Relaxed structures from a DFT study of these cases:
- cleavage on the (11-20) plane of GaN (P63mc); wurtzite structure
- the (11-20) surface of GaN (P63mc); wurtzite structure, cut between atomic planes 1.59 Å apart, with Ga and N outermost on both sides

They can include metastable forms, forms that only their symmetry keeps from distorting, and reference structures, such as a clean host or a free molecule. Many lattices were held, and may come from another functional. Learned potentials proposed many of the starting structures, and made any amorphous part.

A slab (24 Ga and 24 N atoms), relaxed in r2SCAN with the first 16 atoms held:
48
Lattice="5.1918 0 0 0 5.5207 0 0 0 30" pbc="T T F"
N 3.235 0.92 12.625
Ga 5.191 0.92 12.625
N 0.64 4.601 12.625
Ga 2.595 4.601 12.625
N 0.64 1.84 14.218
Ga 2.595 1.84 14.218
N 3.235 3.68 14.218
Ga 5.191 3.68 14.218
N 3.235 0.92 15.812
Ga 5.191 0.92 15.812
N 0.64 4.601 15.812
Ga 2.595 4.601 15.812
N 0.64 1.84 17.406
Ga 2.595 1.84 17.406
N 3.235 3.68 17.406
Ga 5.191 3.68 17.406
N 3.23 0.943 6.24
N 0.634 4.603 6.241
Ga 5.041 0.749 6.459
Ga 2.445 4.798 6.458
N 0.623 1.853 7.832
Ga 2.575 1.868 7.789
N 3.219 3.69 7.83
Ga 5.17 3.677 7.788
N 3.214 0.937 9.43
N 0.617 4.6 9.431
Ga 5.17 0.924 9.454
Ga 2.574 4.614 9.453
N 0.632 1.846 11.033
Ga 2.589 1.842 11.028
N 3.228 3.684 11.029
Ga 5.185 3.688 11.027
Ga 0.004 0.917 19.004
N 3.238 0.915 18.998
N 0.643 4.596 19.001
Ga 2.6 4.593 19.008
N 0.639 1.822 20.6
Ga 2.597 1.835 20.583
Ga 0.002 3.666 20.582
N 3.235 3.68 20.599
Ga 0.008 0.892 22.238
N 3.246 0.907 22.201
N 0.65 4.591 22.201
Ga 2.603 4.604 22.239
Ga 2.477 2.011 23.579
Ga 5.072 3.483 23.577
N 0.664 1.816 23.789
N 3.259 3.679 23.788
